Relaxed structures: Hf4IrAs

In Hf4IrAs, one As atom in 4 was replaced by P or Ga. All runs used one cell of 24 atoms, in which the atoms and the lattice relaxed.

Hf4IrAs (P4/mcc), relaxed in PBEsol:
{"group": "P4/mcc", "cell": {"a": 6.433, "c": 5.514}, "sites": [["As", "2c", 0.5, 0.5, 0.25], ["Hf", "8m", 0.1571, 0.335, 0], ["Ir", "2a", 0, 0, 0.25]]}

Hf4IrAs (P4/mcc), relaxed in HSE06:
{"group": "P4/mcc", "cell": {"a": 6.486, "c": 5.588}, "sites": [["As", "2c", 0.5, 0.5, 0.25], ["Hf", "8m", 0.156, 0.3318, 0], ["Ir", "2a", 0, 0, 0.25]]}

P substituting for As in Hf4IrAs (P4/mcc), 1 in 4, relaxed in r2SCAN:
{"group": "I422", "cell": {"a": 9.133, "c": 11.107}, "sites": [["As", "2a", 0, 0, 0], ["As", "4e", 0, 0, 0.2502], ["Hf", "16k", 0.0876, 0.2516, 0.3767], ["Hf", "16k", 0.0889, 0.2553, 0.8749], ["Ir", "4c", 0, 0.5, 0], ["Ir", "4d", 0, 0.5, 0.25], ["P", "2b", 0, 0, 0.5]]}

P substituting for As in Hf4IrAs (P4/mcc), 1 in 4, relaxed in PBEsol:
{"group": "I422", "cell": {"a": 9.071, "c": 10.995}, "sites": [["As", "2a", 0, 0, 0], ["As", "4e", 0, 0, 0.2506], ["Hf", "16k", 0.088, 0.2507, 0.3769], ["Hf", "16k", 0.089, 0.2543, 0.8749], ["Ir", "4c", 0, 0.5, 0], ["Ir", "4d", 0, 0.5, 0.25], ["P", "2b", 0, 0, 0.5]]}

P substituting for As in Hf4IrAs (P4/mcc), 1 in 4, relaxed in HSE06:
{"group": "I422", "cell": {"a": 9.144, "c": 11.144}, "sites": [["As", "2a", 0, 0, 0], ["As", "4e", 0, 0, 0.2491], ["Hf", "16k", 0.0865, 0.2524, 0.3766], ["Hf", "16k", 0.0884, 0.2566, 0.875], ["Ir", "4c", 0, 0.5, 0], ["Ir", "4d", 0, 0.5, 0.25], ["P", "2b", 0, 0, 0.5]]}

Ga substituting for As in Hf4IrAs (P4/mcc), 1 in 4, relaxed in r2SCAN:
{"group": "I422", "cell": {"a": 9.191, "c": 11.098}, "sites": [["As", "2a", 0, 0, 0], ["As", "4e", 0, 0, 0.261], ["Ga", "2b", 0, 0, 0.5], ["Hf", "16k", 0.0867, 0.2528, 0.8746], ["Hf", "16k", 0.0899, 0.2575, 0.3762], ["Ir", "4c", 0, 0.5, 0], ["Ir", "4d", 0, 0.5, 0.25]]}

Ga substituting for As in Hf4IrAs (P4/mcc), 1 in 4, relaxed in PBEsol:
{"group": "I422", "cell": {"a": 9.13, "c": 10.986}, "sites": [["As", "2a", 0, 0, 0], ["As", "4e", 0, 0, 0.2596], ["Ga", "2b", 0, 0, 0.5], ["Hf", "16k", 0.0875, 0.2523, 0.8747], ["Hf", "16k", 0.0899, 0.2565, 0.3759], ["Ir", "4c", 0, 0.5, 0], ["Ir", "4d", 0, 0.5, 0.25]]}

Ga substituting for As in Hf4IrAs (P4/mcc), 1 in 4, relaxed in HSE06:
{"group": "I422", "cell": {"a": 9.207, "c": 11.152}, "sites": [["As", "2a", 0, 0, 0], ["As", "4e", 0, 0, 0.2611], ["Ga", "2b", 0, 0, 0.5], ["Hf", "16k", 0.0855, 0.2537, 0.8749], ["Hf", "16k", 0.089, 0.2593, 0.3759], ["Ir", "4c", 0, 0.5, 0], ["Ir", "4d", 0, 0.5, 0.25]]}
